Relaxed structures from a DFT study of the fcc Rh(111) / about 5 Å of melt-quenched TaN / fcc Rh(111) junction

They can include metastable forms and reference structures, such as a clean host or a free molecule. Learned potentials proposed many of the starting structures, and made any amorphous part.

The stack (N16Rh120Ta16), relaxed in r2SCAN under constraints:
152
Lattice="9.31 0 0 -4.655 8.0626 0 0 0 39" pbc="T T F"
Rh 3.103 0 6.5
Rh 7.758 0 6.5
Rh 0.776 1.344 6.5
Rh 5.431 1.344 6.5
Rh -1.552 2.688 6.5
Rh 3.103 2.688 6.5
Rh 0.776 4.031 6.5
Rh 5.431 4.031 6.5
Rh -1.552 5.375 6.5
Rh 3.103 5.375 6.5
Rh -3.879 6.719 6.5
Rh 0.776 6.719 6.5
Rh 1.552 0 8.694
Rh 6.207 0 8.694
Rh -0.776 1.344 8.694
Rh 3.879 1.344 8.694
Rh 1.552 2.688 8.694
Rh 6.207 2.688 8.694
Rh -0.776 4.031 8.694
Rh 3.879 4.031 8.694
Rh -3.103 5.375 8.694
Rh 1.552 5.375 8.694
Rh -0.776 6.719 8.694
Rh 3.879 6.719 8.694
Rh 2.32 1.349 10.841
Rh 2.32 4.039 10.847
Rh 6.988 1.336 10.851
Rh 0.002 2.692 10.871
Rh 4.657 2.693 10.852
Rh -2.321 4.029 10.861
Rh 0.008 5.372 10.879
Rh 4.652 5.38 10.876
Rh -2.327 6.72 10.855
Rh 2.324 6.718 10.856
Rh 0.003 8.062 10.854
Rh 4.647 8.059 10.87
Rh 0.77 1.335 13.05
Rh 5.444 1.348 13.029
Rh 3.076 2.694 13.002
Rh 5.455 4.025 13.041
Rh -1.541 5.371 13.047
Rh 3.093 5.386 13.047
Rh -1.57 8.057 13.021
Rh -1.551 2.686 13.059
Rh 0.769 4.028 13.12
Rh -3.888 6.734 13.079
Rh 0.766 6.737 13.079
Rh 3.095 8.02 13.093
Rh 3.887 1.363 15.114
Rh -0.757 1.321 15.194
Rh 3.835 4.001 15.164
Rh -3.064 5.419 15.19
Rh 1.583 5.373 15.314
Rh -0.748 6.781 15.349
Rh 1.559 0.027 15.415
Rh 6.233 2.637 15.382
Rh 1.57 2.662 15.416
Rh -0.75 3.974 15.449
Rh 1.582 8.058 15.398
Rh 3.906 6.657 15.536
Ta 5.431 4.051 17.259
Ta -0.673 5.475 17.356
Ta 4.022 0.732 17.464
Ta 2.455 4.033 17.52
N 3.998 5.668 17.49
Ta -0.439 2.133 17.561
Ta -3.679 7.101 17.709
Ta 2.441 7.126 17.745
N -2.537 5.341 18.122
N 1.167 5.499 18.143
N 4.084 2.648 18.19
N 8.752 0.303 18.385
N 2.513 0.219 18.583
N 5.631 0.314 18.563
N 1.089 2.702 18.59
N -1.612 2.972 19.122
Ta 5.852 2.217 19.425
N 2.851 4.266 19.677
Ta 2.646 2.327 19.912
N 2.596 6.805 19.947
N -0.578 6.31 20.046
N -3.761 6.546 19.986
Ta -2.217 4.874 20.172
Ta 1.082 5.048 20.371
Ta -0.216 2.669 20.567
N 5.404 3.759 20.568
Ta -2.072 7.612 20.648
Ta 4.074 8.057 20.649
N 4.114 1.188 20.672
Ta 0.874 7.762 20.685
N 1.193 1.125 20.791
Ta 4.105 5.311 20.777
Rh 6.322 3.091 22.336
Rh -0.638 4.41 22.573
Rh 4.024 1.719 22.697
Rh 1.71 3.149 22.651
Rh -2.92 5.775 22.736
Rh 1.686 5.785 22.722
Rh 6.417 0.423 22.848
Rh 1.615 0.486 22.818
Rh -0.698 1.738 22.908
Rh -0.621 7.093 22.897
Rh 4.001 7.061 22.942
Rh 4.024 4.387 23.02
Rh 4.787 0.401 25.036
Rh 2.47 1.765 24.993
Rh 0.14 3.093 25.019
Rh -2.194 4.433 24.956
Rh 0.122 5.751 25.036
Rh -2.214 7.14 25.032
Rh 0.126 0.398 25.1
Rh 7.103 1.797 25.053
Rh 4.808 3.042 25.056
Rh 2.433 4.44 25.052
Rh 4.818 5.751 25.102
Rh 2.448 7.134 25.076
Rh 3.233 0.404 27.229
Rh 5.565 1.734 27.244
Rh 0.909 1.753 27.238
Rh -1.414 3.103 27.228
Rh 3.238 3.086 27.238
Rh 0.905 4.434 27.238
Rh 5.572 4.422 27.248
Rh -1.42 5.772 27.229
Rh 3.227 5.772 27.248
Rh -3.74 7.118 27.249
Rh 0.902 7.117 27.242
Rh 7.886 0.409 27.26
Rh 1.685 0.401 29.406
Rh 6.34 0.401 29.406
Rh -0.643 1.745 29.406
Rh 4.012 1.745 29.406
Rh 1.685 3.089 29.406
Rh 6.34 3.089 29.406
Rh -0.643 4.433 29.406
Rh 4.012 4.433 29.406
Rh -2.97 5.777 29.406
Rh 1.685 5.777 29.406
Rh -0.643 7.12 29.406
Rh 4.012 7.12 29.406
Rh 0.133 0.401 31.601
Rh 4.788 0.401 31.601
Rh 2.461 1.745 31.601
Rh 7.116 1.745 31.601
Rh 0.133 3.089 31.601
Rh 4.788 3.089 31.601
Rh -2.194 4.433 31.601
Rh 2.461 4.433 31.601
Rh 0.133 5.777 31.601
Rh 4.788 5.777 31.601
Rh -2.194 7.12 31.601
Rh 2.461 7.12 31.601

The stack (N16Rh120Ta16), relaxed in r2SCAN under constraints:
152
Lattice="9.31 0 0 -4.655 8.0626 0 0 0 39" pbc="T T F"
Rh 3.103 0 6.5
Rh 7.758 0 6.5
Rh 0.776 1.344 6.5
Rh 5.431 1.344 6.5
Rh -1.552 2.688 6.5
Rh 3.103 2.688 6.5
Rh 0.776 4.031 6.5
Rh 5.431 4.031 6.5
Rh -1.552 5.375 6.5
Rh 3.103 5.375 6.5
Rh -3.879 6.719 6.5
Rh 0.776 6.719 6.5
Rh 1.552 0 8.694
Rh 6.207 0 8.694
Rh -0.776 1.344 8.694
Rh 3.879 1.344 8.694
Rh 1.552 2.688 8.694
Rh 6.207 2.688 8.694
Rh -0.776 4.031 8.694
Rh 3.879 4.031 8.694
Rh -3.103 5.375 8.694
Rh 1.552 5.375 8.694
Rh -0.776 6.719 8.694
Rh 3.879 6.719 8.694
Rh -2.311 4.027 10.845
Rh 4.651 5.381 10.845
Rh -2.319 6.719 10.847
Rh 9.302 0.009 10.853
Rh 2.34 1.343 10.853
Rh 6.982 1.336 10.873
Rh 0.001 2.697 10.863
Rh 4.656 2.685 10.852
Rh 2.323 4.042 10.872
Rh 0.021 5.379 10.873
Rh 2.328 6.722 10.872
Rh 0.006 8.06 10.88
Rh 0.797 1.369 13.014
Rh 3.09 2.674 13.036
Rh 5.46 4.031 12.981
Rh -1.524 5.367 13.006
Rh -3.892 6.753 12.996
Rh 3.103 0 13.069
Rh 5.403 1.353 13.101
Rh 7.75 2.671 13.055
Rh 0.765 4.031 13.143
Rh 3.089 5.387 13.066
Rh 0.8 6.741 13.13
Rh 3.099 8.052 13.111
Rh 3.899 4.015 15.133
Rh -3.099 5.428 15.089
Rh -0.713 1.304 15.226
Rh -0.779 6.633 15.249
Rh 6.15 2.675 15.336
Rh -3.18 8.05 15.325
Rh 3.82 1.319 15.399
Rh 1.509 2.697 15.365
Rh -0.859 4.015 15.42
Rh 3.882 6.684 15.377
Rh 6.217 0.071 15.46
Rh 1.506 5.362 15.463
Ta 5.787 4.59 17.291
N 3.047 1.591 17.36
Ta 7.715 2.123 17.367
Ta 3.016 3.776 17.422
Ta -1.849 7.573 17.404
N 1.621 5.175 17.596
N 4.174 5.826 17.569
Ta 2.484 7.01 17.575
Ta -0.332 5.217 17.731
Ta 5.005 1.383 17.863
Ta 1.04 1.732 18.037
N 0.191 7.363 18.133
N 8.678 0.471 18.365
N -0.339 3.293 18.429
N 4.686 3.351 18.509
N -2.444 5.808 18.457
N 6.672 1.804 19.14
N 1.811 0.123 19.172
Ta 4.909 6.804 19.283
N 2.071 3.11 19.51
N 2.709 6.77 19.78
N 4.368 1.067 19.947
N -0.223 5.5 19.917
Ta 0.76 7.278 20.173
Ta 8.017 0.962 20.397
Ta 0.24 3.552 20.419
Ta 5.477 2.818 20.485
N 5.135 4.942 20.493
Ta 2.535 1.342 20.6
Ta 3.112 4.6 20.61
Ta -2.172 5.485 20.638
N 6.338 0.577 21.584
Rh -3.817 7.375 22.127
Rh -1.567 3.318 22.275
Rh 0.76 1.926 22.547
Rh 5.451 4.721 22.614
Rh 3.186 3.224 22.701
Rh 0.884 4.654 22.667
Rh 0.783 7.271 22.826
Rh 7.89 0.529 22.92
Rh 3.111 0.566 22.907
Rh 5.493 1.915 22.876
Rh -1.501 6.048 22.899
Rh 3.139 5.97 22.851
Rh 0.035 3.271 24.886
Rh -2.284 4.597 24.936
Rh 0.056 0.569 24.99
Rh 2.346 1.922 25
Rh 7.049 1.943 25.032
Rh 4.704 3.264 24.973
Rh 2.387 4.583 24.993
Rh 0.069 5.937 25.002
Rh 4.711 5.956 24.952
Rh 4.687 0.57 25.083
Rh -2.334 7.298 25.054
Rh 2.363 7.288 25.081
Rh 1.606 0.582 27.228
Rh 6.261 0.585 27.228
Rh -0.716 1.926 27.183
Rh 3.921 1.932 27.203
Rh 1.59 3.266 27.174
Rh 6.25 3.276 27.184
Rh -0.737 4.597 27.184
Rh 3.923 4.621 27.201
Rh -3.065 5.944 27.195
Rh 1.597 5.936 27.217
Rh -0.736 7.288 27.219
Rh 3.934 7.3 27.206
Rh 3.149 0.579 29.367
Rh 7.804 0.579 29.367
Rh 0.822 1.922 29.367
Rh 5.477 1.922 29.367
Rh -1.506 3.266 29.367
Rh 3.149 3.266 29.367
Rh 0.822 4.61 29.367
Rh 5.477 4.61 29.367
Rh -1.506 5.954 29.367
Rh 3.149 5.954 29.367
Rh -3.833 7.297 29.367
Rh 0.822 7.297 29.367
Rh 0.046 0.579 31.562
Rh 4.701 0.579 31.562
Rh 2.373 1.922 31.562
Rh 7.028 1.922 31.562
Rh 0.046 3.266 31.562
Rh 4.701 3.266 31.562
Rh -2.282 4.61 31.562
Rh 2.373 4.61 31.562
Rh 0.046 5.954 31.562
Rh 4.701 5.954 31.562
Rh -2.282 7.297 31.562
Rh 2.373 7.297 31.562

The stack (N16Rh120Ta16), relaxed in r2SCAN under constraints:
152
Lattice="9.31 0 0 -4.655 8.0626 0 0 0 39" pbc="T T F"
Rh 3.103 0 6.5
Rh 7.758 0 6.5
Rh 0.776 1.344 6.5
Rh 5.431 1.344 6.5
Rh -1.552 2.688 6.5
Rh 3.103 2.688 6.5
Rh 0.776 4.031 6.5
Rh 5.431 4.031 6.5
Rh -1.552 5.375 6.5
Rh 3.103 5.375 6.5
Rh -3.879 6.719 6.5
Rh 0.776 6.719 6.5
Rh 1.552 0 8.694
Rh 6.207 0 8.694
Rh -0.776 1.344 8.694
Rh 3.879 1.344 8.694
Rh 1.552 2.688 8.694
Rh 6.207 2.688 8.694
Rh -0.776 4.031 8.694
Rh 3.879 4.031 8.694
Rh -3.103 5.375 8.694
Rh 1.552 5.375 8.694
Rh -0.776 6.719 8.694
Rh 3.879 6.719 8.694
Rh 0.013 0 10.845
Rh 6.993 1.342 10.845
Rh 4.649 0.006 10.856
Rh 2.338 1.351 10.862
Rh 0.012 2.693 10.863
Rh 4.653 2.695 10.86
Rh -2.327 4.039 10.853
Rh 2.322 4.027 10.873
Rh -0.003 5.372 10.865
Rh 4.654 5.365 10.871
Rh -2.323 6.722 10.864
Rh 2.321 6.713 10.859
Rh 0.786 1.349 13.038
Rh 5.441 1.356 13.026
Rh -1.568 2.72 13.013
Rh 0.747 6.715 13.046
Rh 3.127 8.042 13.01
Rh 3.097 0.003 13.058
Rh 3.108 2.701 13.089
Rh 0.778 4.036 13.106
Rh 5.423 4.024 13.075
Rh -1.561 5.368 13.077
Rh 3.078 5.379 13.089
Rh 5.429 6.693 13.054
Rh -0.74 1.468 15.145
Rh 1.51 0.015 15.232
Rh 6.205 0.004 15.161
Rh 3.893 1.335 15.307
Rh 6.21 2.603 15.332
Rh 1.503 5.4 15.345
Rh 3.943 6.585 15.302
Rh -0.887 6.715 15.325
Rh -0.744 4.001 15.431
Rh 3.808 3.991 15.423
Rh 6.228 5.261 15.357
Rh 1.58 2.663 15.493
Ta 8.07 0.068 17.085
N 1.011 5.845 17.311
N 6.434 4.76 17.419
Ta 0.452 7.873 17.399
Ta 2.53 1.167 17.527
Ta 5.108 3.249 17.514
N -1.523 7.193 17.47
Ta 0.042 2.552 17.593
Ta -3.542 6.652 17.647
Ta 2.308 4.387 17.715
Ta -0.922 5.253 17.939
N 0.513 0.628 18.179
N 4.406 1.504 18.394
N 2.092 8.005 18.573
N 1.834 2.621 19.06
N -0.921 3.402 19.104
N 5.516 3.513 19.618
N 2.612 5.162 19.622
N -0.307 5.804 19.839
N 5.198 6.598 19.79
Ta 3.232 7.243 19.966
N 2.955 0.086 20.249
Ta 1.083 0.888 20.291
Ta 0.885 4.129 20.298
Ta 3.893 1.957 20.386
Ta 7.197 2.627 20.568
Ta 4.384 4.742 20.605
Ta -2.263 6.192 20.671
N 8.366 0.958 20.755
N 5.679 1.285 20.943
Ta 0.222 7.441 20.94
N 2.078 6.714 21.611
Rh 1.353 2.431 22.397
Rh -1.012 3.823 22.557
Rh 3.639 3.7 22.709
Rh 1.294 5.119 22.705
Rh 8.374 1.099 22.845
Rh 5.924 2.365 22.831
Rh 5.972 5.116 22.767
Rh 3.694 6.444 22.798
Rh -3.322 7.793 22.813
Rh 3.622 1.046 22.965
Rh -1.047 6.471 22.977
Rh 1.333 7.83 23.151
Rh 0.547 3.753 24.939
Rh 7.528 2.411 25.017
Rh 5.178 6.417 25.017
Rh 0.542 1.091 25.055
Rh 2.835 2.405 25.094
Rh 5.191 3.73 25.053
Rh -1.789 5.052 25.09
Rh 2.864 5.072 25.062
Rh -1.818 7.777 25.132
Rh 5.175 1.07 25.167
Rh 0.542 6.42 25.178
Rh 2.926 7.789 25.176
Rh 2.082 1.069 27.296
Rh 6.749 1.076 27.293
Rh -0.236 2.41 27.259
Rh 4.401 2.427 27.31
Rh 6.74 3.747 27.274
Rh 2.083 3.757 27.256
Rh -0.236 5.082 27.28
Rh 4.421 5.097 27.263
Rh -2.565 6.426 27.289
Rh 2.1 6.436 27.309
Rh -0.25 7.782 27.313
Rh 4.439 7.781 27.291
Rh 3.641 1.065 29.452
Rh 8.296 1.065 29.452
Rh 1.313 2.408 29.452
Rh 5.968 2.408 29.452
Rh -1.014 3.752 29.452
Rh 3.641 3.752 29.452
Rh 1.313 5.096 29.452
Rh 5.968 5.096 29.452
Rh -1.014 6.44 29.452
Rh 3.641 6.44 29.452
Rh -3.342 7.784 29.452
Rh 1.313 7.784 29.452
Rh 0.538 1.065 31.646
Rh 5.193 1.065 31.646
Rh 2.865 2.408 31.646
Rh 7.52 2.408 31.646
Rh 0.538 3.752 31.646
Rh 5.193 3.752 31.646
Rh -1.79 5.096 31.646
Rh 2.865 5.096 31.646
Rh 0.538 6.44 31.646
Rh 5.193 6.44 31.646
Rh -1.79 7.784 31.646
Rh 2.865 7.784 31.646

One of the parted halves (Rh48), relaxed in r2SCAN with the first 24 atoms held:
48
Lattice="9.31 0 0 -4.655 8.0626 0 0 0 39" pbc="T T F"
Rh 3.103 0 6.5
Rh 7.758 0 6.5
Rh 0.776 1.344 6.5
Rh 5.431 1.344 6.5
Rh -1.552 2.688 6.5
Rh 3.103 2.688 6.5
Rh 0.776 4.031 6.5
Rh 5.431 4.031 6.5
Rh -1.552 5.375 6.5
Rh 3.103 5.375 6.5
Rh -3.879 6.719 6.5
Rh 0.776 6.719 6.5
Rh 1.552 0 8.694
Rh 6.207 0 8.694
Rh -0.776 1.344 8.694
Rh 3.879 1.344 8.694
Rh 1.552 2.688 8.694
Rh 6.207 2.688 8.694
Rh -0.776 4.031 8.694
Rh 3.879 4.031 8.694
Rh -3.103 5.375 8.694
Rh 1.552 5.375 8.694
Rh -0.776 6.719 8.694
Rh 3.879 6.719 8.694
Rh 0 0 10.843
Rh 4.655 0 10.843
Rh 2.328 1.344 10.843
Rh 6.983 1.344 10.844
Rh 0 2.687 10.843
Rh 4.655 2.687 10.844
Rh -2.327 4.031 10.844
Rh 2.328 4.031 10.843
Rh 0 5.375 10.843
Rh 4.655 5.375 10.843
Rh -2.327 6.719 10.843
Rh 2.328 6.719 10.844
Rh 3.102 0 13.006
Rh 7.757 0 13.006
Rh 0.774 1.343 13.006
Rh 5.429 1.344 13.006
Rh 3.102 2.688 13.006
Rh 7.757 2.687 13.006
Rh 0.774 4.031 13.006
Rh 5.429 4.031 13.006
Rh -1.553 5.375 13.006
Rh 3.102 5.375 13.006
Rh 0.774 6.719 13.006
Rh 5.43 6.719 13.006

One of the parted halves (Rh48, net moment 0.6 μB), relaxed in r2SCAN with the first 24 atoms held:
48
Lattice="9.31 0 0 -4.655 8.0626 0 0 0 39" pbc="T T F"
Rh 3.103 0 6.5
Rh 7.758 0 6.5
Rh 0.776 1.344 6.5
Rh 5.431 1.344 6.5
Rh -1.552 2.688 6.5
Rh 3.103 2.688 6.5
Rh 0.776 4.031 6.5
Rh 5.431 4.031 6.5
Rh -1.552 5.375 6.5
Rh 3.103 5.375 6.5
Rh -3.879 6.719 6.5
Rh 0.776 6.719 6.5
Rh 1.552 0 8.694
Rh 6.207 0 8.694
Rh -0.776 1.344 8.694
Rh 3.879 1.344 8.694
Rh 1.552 2.688 8.694
Rh 6.207 2.688 8.694
Rh -0.776 4.031 8.694
Rh 3.879 4.031 8.694
Rh -3.103 5.375 8.694
Rh 1.552 5.375 8.694
Rh -0.776 6.719 8.694
Rh 3.879 6.719 8.694
Rh 0 0 10.856
Rh 4.655 0 10.856
Rh 2.327 1.344 10.856
Rh 6.982 1.344 10.856
Rh 0 2.687 10.856
Rh 4.655 2.688 10.856
Rh -2.328 4.031 10.856
Rh 2.327 4.031 10.856
Rh 0 5.375 10.856
Rh 4.655 5.375 10.856
Rh -2.328 6.719 10.856
Rh 2.327 6.719 10.856
Rh 3.105 0 13.021
Rh 7.759 0 13.021
Rh 0.776 1.344 13.021
Rh 5.431 1.343 13.021
Rh -1.551 2.688 13.02
Rh 3.104 2.688 13.021
Rh 0.777 4.031 13.021
Rh 5.432 4.031 13.021
Rh -1.552 5.375 13.02
Rh 3.104 5.375 13.021
Rh -3.878 6.719 13.021
Rh 0.777 6.719 13.021

One of the parted halves (N16Rh72Ta16), relaxed in r2SCAN with the first 24 atoms held:
104
Lattice="9.31 0 0 -4.655 8.0626 0 0 0 39" pbc="T T F"
Rh 1.685 0.401 29.406
Rh 6.34 0.401 29.406
Rh -0.643 1.745 29.406
Rh 4.012 1.745 29.406
Rh 1.685 3.089 29.406
Rh 6.34 3.089 29.406
Rh -0.643 4.433 29.406
Rh 4.012 4.433 29.406
Rh -2.97 5.777 29.406
Rh 1.685 5.777 29.406
Rh -0.643 7.12 29.406
Rh 4.012 7.12 29.406
Rh 0.133 0.401 31.601
Rh 4.788 0.401 31.601
Rh 2.461 1.745 31.601
Rh 7.116 1.745 31.601
Rh 0.133 3.089 31.601
Rh 4.788 3.089 31.601
Rh -2.194 4.433 31.601
Rh 2.461 4.433 31.601
Rh 0.133 5.777 31.601
Rh 4.788 5.777 31.601
Rh -2.194 7.12 31.601
Rh 2.461 7.12 31.601
Rh 3.734 1.765 15.076
Rh -0.913 1.617 15.189
Rh 3.705 4.353 15.184
Rh -0.915 4.276 15.306
Rh -3.218 5.809 15.263
Rh -0.891 7.156 15.344
Rh 1.465 5.754 15.439
Rh 1.403 3.01 15.459
Rh 6.082 2.972 15.458
Rh 6.102 0.343 15.569
Rh 1.433 0.397 15.571
Rh 3.771 7.027 15.655
Ta 5.308 4.433 17.223
Ta -0.772 5.684 17.192
Ta 3.894 1.062 17.357
Ta -0.55 2.321 17.443
Ta 2.283 4.361 17.481
N 3.857 5.963 17.523
Ta -3.755 7.418 17.731
Ta 2.238 7.385 17.784
N 3.957 2.956 18.129
N -2.555 5.674 18.138
N 0.93 5.778 18.26
N 8.64 0.569 18.423
N 0.944 2.972 18.537
N 2.433 0.515 18.616
N 5.465 0.61 18.575
N -1.77 3.224 18.974
Ta 5.716 2.518 19.35
N 2.713 4.547 19.663
Ta 2.511 2.6 19.829
N -3.875 6.804 20.013
N 2.445 7.107 19.99
Ta -2.344 5.156 20.147
Ta -0.396 2.897 20.445
Ta 0.943 5.302 20.434
N -0.662 6.635 20.473
N 5.347 4.004 20.603
Ta 5.443 0.074 20.717
Ta 8.64 0.199 20.675
N 3.973 1.485 20.673
Ta -2.226 7.929 20.654
N 1.066 1.491 20.827
Ta 3.996 5.514 20.789
Rh 6.33 3.099 22.245
Rh 1.688 3.123 22.453
Rh -0.663 4.408 22.622
Rh -0.64 7.036 22.723
Rh 4.024 1.741 22.751
Rh -2.97 5.785 22.776
Rh 1.751 5.766 22.78
Rh 1.619 0.441 22.93
Rh 6.445 0.413 22.908
Rh -0.698 1.773 22.881
Rh 4.024 4.38 22.982
Rh 3.999 7.088 22.962
Rh 4.776 0.388 24.996
Rh 2.471 1.772 25.021
Rh 7.111 1.8 25.046
Rh 0.146 3.098 25.022
Rh -2.196 4.428 24.967
Rh 2.43 4.415 25.027
Rh 0.124 5.766 25.024
Rh -2.199 7.135 25.016
Rh 0.118 0.407 25.129
Rh 4.811 3.046 25.059
Rh 4.808 5.745 25.106
Rh 2.447 7.122 25.095
Rh 3.237 0.403 27.225
Rh 5.566 1.732 27.236
Rh 0.909 1.759 27.246
Rh -1.419 3.106 27.23
Rh 3.238 3.089 27.238
Rh 0.906 4.442 27.235
Rh 5.57 4.424 27.249
Rh -1.421 5.776 27.218
Rh 3.229 5.768 27.248
Rh 0.901 7.118 27.238
Rh 7.883 0.411 27.264
Rh -3.742 7.118 27.251

One of the parted halves (N16Rh72Ta16), relaxed in r2SCAN with the first 24 atoms held:
104
Lattice="9.31 0 0 -4.655 8.0626 0 0 0 39" pbc="T T F"
Rh 3.103 0 6.5
Rh 7.758 0 6.5
Rh 0.776 1.344 6.5
Rh 5.431 1.344 6.5
Rh -1.552 2.688 6.5
Rh 3.103 2.688 6.5
Rh 0.776 4.031 6.5
Rh 5.431 4.031 6.5
Rh -1.552 5.375 6.5
Rh 3.103 5.375 6.5
Rh -3.879 6.719 6.5
Rh 0.776 6.719 6.5
Rh 1.552 0 8.694
Rh 6.207 0 8.694
Rh -0.776 1.344 8.694
Rh 3.879 1.344 8.694
Rh 1.552 2.688 8.694
Rh 6.207 2.688 8.694
Rh -0.776 4.031 8.694
Rh 3.879 4.031 8.694
Rh -3.103 5.375 8.694
Rh 1.552 5.375 8.694
Rh -0.776 6.719 8.694
Rh 3.879 6.719 8.694
Rh 4.657 2.684 10.845
Rh -2.314 4.026 10.842
Rh 4.646 5.378 10.845
Rh -2.323 6.721 10.842
Rh 9.295 0.011 10.861
Rh 2.332 1.343 10.856
Rh 6.988 1.338 10.86
Rh -0.002 2.699 10.87
Rh 2.318 4.041 10.876
Rh 0.022 5.378 10.871
Rh 2.332 6.721 10.882
Rh 0.007 8.056 10.873
Rh 0.785 1.371 13.029
Rh 3.097 2.678 13.033
Rh 5.442 4.026 12.979
Rh -1.534 5.352 12.995
Rh 5.401 6.756 12.99
Rh 5.414 1.35 13.059
Rh 7.752 2.67 13.07
Rh 0.757 4.038 13.142
Rh 3.093 5.382 13.097
Rh 0.816 6.744 13.118
Rh -1.557 8.054 13.06
Rh 3.107 8.05 13.156
Rh -3.108 5.443 15.048
Rh 3.893 3.987 15.18
Rh -0.751 6.585 15.197
Rh -0.729 1.342 15.306
Rh 3.87 1.324 15.305
Rh 6.184 2.637 15.303
Rh 1.547 2.708 15.339
Rh -3.199 8.054 15.285
Rh 6.221 0.04 15.439
Rh -0.886 3.987 15.507
Rh 1.509 5.354 15.522
Rh 3.876 6.661 15.507
N 3.157 1.642 17.195
Ta 5.854 4.494 17.207
Ta -1.676 7.611 17.261
Ta 7.644 2.14 17.533
N 4.124 5.837 17.476
Ta 3.011 3.856 17.556
Ta 1.03 1.702 17.704
N 1.574 5.2 17.712
Ta 2.357 7.076 17.669
Ta -0.394 5.121 17.788
Ta 5.033 1.471 17.981
N 0.214 7.397 18.178
N -2.405 5.824 18.327
N 8.597 0.455 18.466
N -0.318 3.215 18.574
N 4.696 3.468 18.559
N 1.85 0.212 18.826
Ta 5.14 6.843 18.953
N 2.055 2.846 19.2
N 6.609 1.991 19.41
N 2.431 6.928 19.917
N 4.347 1.154 19.966
N -0.257 5.51 19.965
Ta 0.664 3.73 20.397
N 5.092 5.354 20.381
Ta 0.53 7.373 20.355
Ta 7.888 0.888 20.465
Ta 2.451 1.209 20.452
Ta 5.16 3.098 20.578
Ta -2.083 5.308 20.87
Ta 3.312 5.75 21.444
Rh -3.813 7.164 21.578
N 6.356 0.526 21.96
Rh 0.511 1.722 22.132
Rh -1.731 3.172 22.055
Rh 2.917 3.117 22.295
Rh 2.973 0.393 22.686
Rh 5.252 1.825 22.849
Rh 0.615 4.418 22.763
Rh 0.677 7.054 22.814
Rh 5.243 4.389 22.907
Rh 3.268 7.952 22.913
Rh -1.682 5.9 23.072
Rh 2.822 5.409 23.727

One of the parted halves (N16Rh72Ta16), relaxed in r2SCAN with the first 24 atoms held:
104
Lattice="9.31 0 0 -4.655 8.0626 0 0 0 39" pbc="T T F"
Rh 3.103 0 6.5
Rh 7.758 0 6.5
Rh 0.776 1.344 6.5
Rh 5.431 1.344 6.5
Rh -1.552 2.688 6.5
Rh 3.103 2.688 6.5
Rh 0.776 4.031 6.5
Rh 5.431 4.031 6.5
Rh -1.552 5.375 6.5
Rh 3.103 5.375 6.5
Rh -3.879 6.719 6.5
Rh 0.776 6.719 6.5
Rh 1.552 0 8.694
Rh 6.207 0 8.694
Rh -0.776 1.344 8.694
Rh 3.879 1.344 8.694
Rh 1.552 2.688 8.694
Rh 6.207 2.688 8.694
Rh -0.776 4.031 8.694
Rh 3.879 4.031 8.694
Rh -3.103 5.375 8.694
Rh 1.552 5.375 8.694
Rh -0.776 6.719 8.694
Rh 3.879 6.719 8.694
Rh 0.013 0 10.845
Rh 6.994 1.342 10.843
Rh 4.651 0.006 10.857
Rh 2.337 1.351 10.861
Rh 0.012 2.694 10.863
Rh 4.653 2.695 10.856
Rh -2.326 4.04 10.851
Rh 2.321 4.028 10.873
Rh -0.002 5.373 10.868
Rh 4.653 5.365 10.871
Rh -2.322 6.722 10.863
Rh 2.321 6.714 10.86
Rh 0.786 1.351 13.037
Rh 5.444 1.353 13.02
Rh -1.566 2.722 13.01
Rh 3.129 8.042 13.012
Rh 3.099 0.002 13.056
Rh 3.108 2.699 13.083
Rh 0.779 4.039 13.111
Rh 5.422 4.024 13.07
Rh -1.559 5.37 13.08
Rh 3.078 5.379 13.09
Rh 0.749 6.716 13.053
Rh 5.429 6.693 13.051
Rh -0.742 1.472 15.148
Rh 1.51 0.014 15.222
Rh 6.211 0.011 15.171
Rh 3.898 1.337 15.295
Rh 6.206 2.612 15.291
Rh 3.945 6.583 15.301
Rh -0.884 6.716 15.338
Rh -0.739 4.004 15.444
Rh 3.805 3.991 15.407
Rh 6.232 5.257 15.351
Rh 1.504 5.401 15.368
Rh 1.581 2.665 15.489
Ta 8.092 0.072 17.091
N 1.035 5.855 17.339
N 6.475 4.735 17.407
Ta 0.476 7.868 17.413
Ta 2.552 1.159 17.506
Ta 5.097 3.265 17.521
N -1.506 7.187 17.457
Ta 0.062 2.556 17.595
Ta -3.532 6.632 17.619
Ta 2.336 4.39 17.733
Ta -0.905 5.265 17.973
N 0.544 0.619 18.146
N 4.417 1.492 18.381
N 2.131 8.051 18.585
N 1.852 2.62 19.041
N -0.9 3.406 19.112
N 5.545 3.451 19.572
N 2.532 5.22 19.663
N 5.182 6.607 19.758
N -0.288 5.83 19.895
Ta 3.193 7.214 19.993
N 2.992 0.041 20.218
Ta 1.087 0.784 20.25
Ta 0.862 4.124 20.291
Ta 3.859 1.906 20.385
Ta 7.171 2.612 20.54
Ta 4.39 4.739 20.457
Ta -2.271 6.186 20.68
N 8.365 0.947 20.755
N 5.67 1.235 20.973
Ta 0.174 7.429 21.151
N 2.035 6.746 21.899
Rh 1.345 2.323 22.301
Rh 3.651 3.604 22.505
Rh -0.964 3.723 22.466
Rh 1.328 5.027 22.62
Rh 5.988 4.952 22.599
Rh 3.769 6.361 22.635
Rh 8.4 1.055 22.712
Rh -3.326 7.7 22.683
Rh 5.928 2.241 22.76
Rh 3.614 0.971 22.924
Rh -1.078 6.347 23.034
Rh 1.349 7.776 23.387
